Relaxed crystal structures

ZrCoPH (P4/nmm), relaxed in r2SCAN:
{"group": "P4/nmm", "origin": 2, "cell": {"a": 3.665, "c": 6.676}, "sites": [["Zr", "2c", 0.25, 0.25, 0.3379], ["Co", "2a", 0.75, 0.25, 0], ["P", "2c", 0.25, 0.25, 0.8158], ["H", "2b", 0.75, 0.25, 0.5]]}

ZrFe3CoP2 (Pmn21), relaxed in r2SCAN:
{"group": "Pmn2_1", "cell": {"a": 3.677, "b": 6.771, "c": 7.098}, "sites": [["Zr", "2a", 0, 0.2475, 0.5], ["Co", "2a", 0, 0.8327, 0.334], ["Fe", "2a", 0, 0.6719, 0.6615], ["Fe", "2a", 0, 0.0968, 0.102], ["Fe", "2a", 0, 0.4071, 0.9055], ["P", "2a", 0, 0.9798, 0.8019], ["P", "2a", 0, 0.5299, 0.2061]]}

ZrMn2Co2P2 (Pnnm), relaxed in r2SCAN:
{"group": "Pnnm", "cell": {"a": 7.287, "b": 6.79, "c": 3.631}, "sites": [["Zr", "2b", 0, 0, 0.5], ["Mn", "4g", 0.097, 0.3441, 0], ["Co", "4g", 0.3347, 0.0815, 0], ["P", "4g", 0.2033, 0.7729, 0]]}

ZrFeP (Pnma), relaxed in r2SCAN:
{"group": "Pnma", "cell": {"a": 6.291, "b": 3.745, "c": 7.159}, "sites": [["Zr", "4c", 0.0164, 0.25, 0.6838], ["Fe", "4c", 0.1438, 0.25, 0.0613], ["P", "4c", 0.7812, 0.25, 0.1142]]}

ZrMn2Fe3P3 (Amm2), relaxed in r2SCAN:
{"group": "Amm2", "cell": {"a": 3.617, "b": 10.713, "c": 6.113}, "sites": [["Zr", "2b", 0.5, 0, 0.585], ["Mn", "4e", 0.5, 0.2959, 0.6872], ["Fe", "2a", 0, 0, 0.2424], ["Fe", "4d", 0, 0.126, 0.8841], ["P", "4d", 0, 0.328, -0.0025], ["P", "2b", 0.5, 0, 0.0085]]}

ZrFe4P2H (Pmn21), relaxed in r2SCAN:
{"group": "Pmn2_1", "cell": {"a": 3.711, "b": 7.177, "c": 6.846}, "sites": [["Zr", "2a", 0, 0.2583, 0.5], ["Fe", "2a", 0, 0.8472, 0.3482], ["Fe", "2a", 0, 0.6511, 0.6603], ["Fe", "2a", 0, 0.0789, 0.0781], ["Fe", "2a", 0, 0.4099, 0.9211], ["P", "2a", 0, 0.9467, 0.7711], ["P", "2a", 0, 0.5379, 0.2292], ["H", "2a", 0, 0.8501, 0.0984]]}

ZrFe4P2H (P-4n2), relaxed in r2SCAN:
{"group": "P-4n2", "cell": {"a": 7.049, "c": 3.695}, "sites": [["Zr", "2c", 0, 0.5, 0.25], ["Fe", "8i", 0.0916, 0.8309, 0.742], ["P", "4g", 0.2893, 0.7893, 0.25], ["H", "2a", 0, 0, 0]]}

ZrMnFe3P2 (Pmn21), relaxed in r2SCAN:
{"group": "Pmn2_1", "cell": {"a": 3.7, "b": 7.065, "c": 6.836}, "sites": [["Zr", "2a", 0, 0.2503, 0.5], ["Mn", "2a", 0, 0.8413, 0.3415], ["Fe", "2a", 0, 0.658, 0.6587], ["Fe", "2a", 0, 0.0885, 0.0868], ["Fe", "2a", 0, 0.4063, 0.9219], ["P", "2a", 0, 0.9565, 0.7807], ["P", "2a", 0, 0.5366, 0.2212]]}

ZrFe5P2 (R-3m), relaxed in r2SCAN:
{"group": "R-3m", "cell": {"a": 3.907, "c": 23.229}, "sites": [["Zr", "3a", 0, 0, 0], ["Fe", "6c", 0, 0, 0.2422], ["Fe", "6c", 0, 0, 0.1294], ["Fe", "3b", 0, 0, 0.5], ["P", "6c", 0, 0, 0.4021]]}

ZrFe3CoP2 (Amm2), relaxed in r2SCAN:
{"group": "Amm2", "cell": {"a": 3.666, "b": 9.829, "c": 9.792}, "sites": [["Zr", "2b", 0.5, 0, 0], ["Zr", "2a", 0, 0, 0.4946], ["Co", "4d", 0, 0.2097, 0.88], ["Fe", "4d", 0, 0.2192, 0.1307], ["Fe", "4e", 0.5, 0.1245, 0.2802], ["Fe", "4e", 0.5, 0.1261, 0.7118], ["P", "2a", 0, 0, 0.2099], ["P", "2a", 0, 0, 0.7863], ["P", "4e", 0.5, 0.2847, 0.9922]]}

ZrFe3CoP2 (R3m), relaxed in r2SCAN:
{"group": "R3m", "cell": {"a": 3.89, "c": 20.834}, "sites": [["Zr", "3a", 0, 0, 0], ["Fe", "3a", 0, 0, 0.1427], ["P", "3a", 0, 0, 0.2578], ["Co", "3a", 0, 0, 0.4387], ["Fe", "3a", 0, 0, 0.5632], ["P", "3a", 0, 0, 0.7432], ["Fe", "3a", 0, 0, 0.8578]]}
